Relaxed structures from a DFT study of gaseous Os(OH)3; name: trihydroxoosmium

They can include metastable forms and fragments. An ion may have rearranged or come apart. Learned potentials proposed many of the starting structures.

The neutral form of Os(OH)3 (3 H, 3 O and 1 Os atoms, doublet), relaxed in ωB97X-D3(BJ):
7
pbc="F F F"
Os -0.023 0.05 0.108
O 0.924 1.454 -0.645
H 1.507 1.181 -1.365
O 0.606 -0.972 1.499
H 0.4 -0.665 2.39
O -1.704 -0.197 -0.638
H -1.71 -0.851 -1.349

The cation of Os(OH)3 (3 H, 3 O and 1 Os atoms, charge +1, triplet), relaxed in ωB97X-D3(BJ):
7
pbc="F F F"
Os -0.066 0.111 0.06
O 1 1.366 -0.648
H 1.685 1.243 -1.328
O 0.546 -0.876 1.428
H 0.437 -0.671 2.372
O -1.688 -0.25 -0.61
H -1.914 -0.923 -1.274

The anion of Os(OH)3 (3 H, 3 O and 1 Os atoms, charge -1, singlet), relaxed in ωB97X-D3(BJ):
7
pbc="F F F"
Os -0.091 0.222 0.3
O 1.111 1.553 -0.313
H 1.51 1.206 -1.124
O 0.506 -1.117 1.504
H 0.816 -1.855 0.959
O -1.903 0.259 -0.258
H -1.95 -0.269 -1.069
